Relaxed structures: R32 Ni3Se2(10-11) on P63/mmc BaAgSb(10-10)

5 cells of Ni3Se2(10-11) on 2 of BaAgSb(10-10), with [11-2-3] along [0001]; the film is strained by +3.0% and −1.3% in the plane and −0.6% along its normal. The learned potential PET-MAD placed the film on the substrate, for up to three pairs of terminations. DFT then relaxed up to 6 Å on each side of the interface, with the rest of the substrate held and the rest of the film rigid, and the same atoms of each slab alone.

The interface (24 Ag, 24 Ba, 45 Ni, 24 Sb and 30 Se atoms), relaxed in r2SCAN+rVV10:
147
Lattice="0 9.2083 0 -9.6881 0 0 0 0 50.4" pbc="T T F"
Ag -7.264 6.901 6.504
Ag -2.42 6.901 6.504
Sb -9.686 6.899 7.566
Sb -4.842 6.899 7.566
Ba -7.265 4.609 9.054
Ba -2.421 4.609 9.054
Ba -7.262 9.203 9.052
Ba -2.418 9.203 9.052
Sb -9.685 2.301 10.305
Sb -4.841 2.301 10.305
Ag -4.843 6.907 10.368
Ag 0.001 6.907 10.368
Ag -7.261 2.301 11.788
Ag -2.417 2.301 11.788
Sb -7.266 6.906 11.767
Sb -2.422 6.906 11.767
Ba -4.844 0 13.172
Ba 0 0 13.172
Ba -4.844 4.604 13.172
Ba 0 4.604 13.172
Sb -7.266 2.302 14.57
Sb -2.422 2.302 14.57
Ag -7.266 6.906 14.57
Ag -2.422 6.906 14.57
Ag -4.844 2.302 15.969
Ag 0 2.302 15.969
Sb -4.844 6.906 15.969
Sb 0 6.906 15.969
Ba -7.266 0 17.367
Ba -2.422 0 17.367
Ba -7.266 4.604 17.367
Ba -2.422 4.604 17.367
Sb -4.844 2.302 18.765
Sb 0 2.302 18.765
Ag -4.844 6.906 18.765
Ag 0 6.906 18.765
Ag -7.266 2.302 20.164
Ag -2.422 2.302 20.164
Sb -7.266 6.906 20.164
Sb -2.422 6.906 20.164
Ba -4.844 0 21.562
Ba 0 0 21.562
Ba -4.844 4.604 21.562
Ba 0 4.604 21.562
Sb -7.266 2.302 22.96
Sb -2.422 2.302 22.96
Ag -7.266 6.906 22.96
Ag -2.422 6.906 22.96
Ag -4.844 2.302 24.359
Ag 0 2.302 24.359
Sb -4.844 6.906 24.359
Sb 0 6.906 24.359
Ba -7.266 0 25.757
Ba -2.422 0 25.757
Ba -7.266 4.604 25.757
Ba -2.422 4.604 25.757
Sb -4.879 2.326 27.133
Ag -0.023 6.89 27.144
Sb -9.605 2.324 27.172
Ag -4.84 6.837 27.172
Ag -2.407 2.317 28.235
Ag -7.216 2.517 28.59
Sb -7.261 6.816 28.576
Sb -2.453 6.955 28.624
Ba -5.001 9.178 29.827
Ba -9.594 9.122 29.85
Ba -0.061 4.843 29.986
Ba -4.816 4.966 30.597
Sb -2.54 2.294 30.918
Sb -7.094 2.248 31.377
Ag -0.05 2.356 31.879
Ag -2.653 8.947 32.011
Se -2.723 5.946 33.224
Se -6.571 7.834 33.167
Ni -7.877 0.602 33.313
Ni -6.319 3.813 33.342
Se -4.565 2.251 33.45
Se -8.644 4.331 33.381
Ni -2.201 2.141 33.486
Ni -4.301 7.638 33.475
Se -0.499 0.296 33.627
Ni -0.424 6.047 33.552
Ni -5.572 0.388 34.438
Ni -3.666 4.118 34.403
Ni -7.52 6.046 34.374
Ni -1.83 7.787 34.442
Ni -9.422 2.349 34.536
Se -5.629 5.057 35.439
Ni -7.473 8.303 35.422
Se -7.468 1.443 35.523
Ni -5.533 2.715 35.522
Se -1.718 3.255 35.513
Ni -3.652 6.358 35.495
Se -9.432 6.961 35.546
Se -3.666 8.744 35.526
Ni -1.682 0.871 35.555
Ni -9.44 4.619 35.561
Se -2.609 5.891 37.539
Se -6.493 7.741 37.518
Ni -7.949 0.407 37.572
Se -0.654 0.365 37.569
Se -4.531 2.216 37.564
Ni -2.148 2.252 37.591
Se -8.416 4.056 37.558
Ni -6.022 4.095 37.576
Ni -0.214 5.943 37.606
Ni -4.098 7.758 37.584
Ni -5.564 0.391 38.62
Ni -9.439 2.233 38.62
Ni -3.626 4.075 38.62
Ni -7.502 5.916 38.62
Ni -1.689 7.758 38.62
Ni -1.659 0.866 39.654
Se -7.484 1.394 39.658
Ni -5.534 2.708 39.654
Se -1.671 3.236 39.658
Ni -9.409 4.549 39.654
Se -5.546 5.078 39.658
Ni -3.596 6.391 39.654
Se -9.422 6.919 39.658
Ni -7.472 8.232 39.654
Se -3.609 8.761 39.658
Se -0.673 0.307 41.691
Ni -7.948 0.437 41.708
Se -4.548 2.149 41.691
Ni -2.135 2.279 41.708
Se -8.423 3.991 41.691
Ni -6.011 4.12 41.708
Se -2.61 5.832 41.691
Ni -0.198 5.962 41.708
Se -6.486 7.674 41.691
Ni -4.073 7.804 41.708
Ni -5.591 0.314 42.802
Ni -9.466 2.156 42.802
Ni -3.654 3.998 42.802
Ni -7.529 5.839 42.802
Ni -1.716 7.681 42.802
Ni -1.839 0.791 43.63
Ni -5.714 2.633 43.63
Ni -9.589 4.474 43.63
Ni -3.776 6.316 43.63
Ni -7.652 8.158 43.63
Se -7.52 1.24 43.918
Se -1.707 3.082 43.918
Se -5.582 4.924 43.918
Se -9.458 6.765 43.918
Se -3.645 8.607 43.918

The strained slab of R32 Ni3Se2(10-11) alone (45 Ni and 30 Se atoms), relaxed in r2SCAN+rVV10:
75
Lattice="0 9.2083 0 -9.6881 0 0 0 0 24" pbc="T T F"
Se -0.79 0.502 6.709
Se -4.666 2.343 6.71
Se -8.541 4.185 6.71
Se -2.728 6.027 6.71
Se -6.603 7.868 6.71
Ni -8.152 0.403 6.978
Ni -2.339 2.245 6.978
Ni -6.214 4.087 6.978
Ni -0.402 5.928 6.978
Ni -4.277 7.77 6.978
Ni -5.63 0.483 7.826
Ni -9.505 2.325 7.826
Ni -3.692 4.167 7.826
Ni -7.568 6.009 7.826
Ni -1.755 7.85 7.826
Ni -1.668 0.903 8.909
Se -7.522 1.461 8.921
Ni -5.543 2.745 8.909
Se -1.709 3.303 8.921
Ni -9.418 4.587 8.909
Se -5.585 5.144 8.922
Ni -3.605 6.429 8.909
Se -9.46 6.986 8.921
Ni -7.481 8.27 8.909
Se -3.647 8.828 8.921
Se -0.667 0.397 10.946
Se -4.543 2.239 10.946
Se -8.418 4.08 10.946
Se -2.605 5.922 10.946
Se -6.48 7.764 10.946
Ni -7.962 0.435 10.977
Ni -2.149 2.276 10.977
Ni -6.024 4.118 10.977
Ni -0.211 5.96 10.977
Ni -4.087 7.802 10.977
Ni -5.569 0.42 12.015
Ni -9.445 2.262 12.015
Ni -3.632 4.103 12.015
Ni -7.507 5.945 12.015
Ni -1.694 7.787 12.015
Ni -1.664 0.894 13.049
Ni -5.54 2.736 13.049
Ni -9.415 4.578 13.049
Ni -3.602 6.419 13.049
Ni -7.477 8.261 13.049
Se -7.489 1.423 13.054
Se -1.677 3.264 13.054
Se -5.552 5.106 13.054
Se -9.427 6.948 13.054
Se -3.614 8.789 13.054
Se -0.678 0.336 15.087
Ni -7.954 0.466 15.104
Se -4.553 2.178 15.087
Ni -2.141 2.307 15.104
Se -8.429 4.019 15.087
Ni -6.016 4.149 15.104
Se -2.616 5.861 15.087
Ni -0.203 5.991 15.104
Se -6.491 7.703 15.087
Ni -4.079 7.832 15.104
Ni -5.597 0.343 16.198
Ni -9.472 2.184 16.198
Ni -3.659 4.026 16.198
Ni -7.534 5.868 16.198
Ni -1.721 7.709 16.198
Ni -1.844 0.82 17.026
Ni -5.72 2.662 17.026
Ni -9.595 4.503 17.026
Ni -3.782 6.345 17.026
Ni -7.657 8.187 17.026
Se -7.526 1.269 17.314
Se -1.713 3.11 17.314
Se -5.588 4.952 17.314
Se -9.463 6.794 17.314
Se -3.65 8.635 17.314
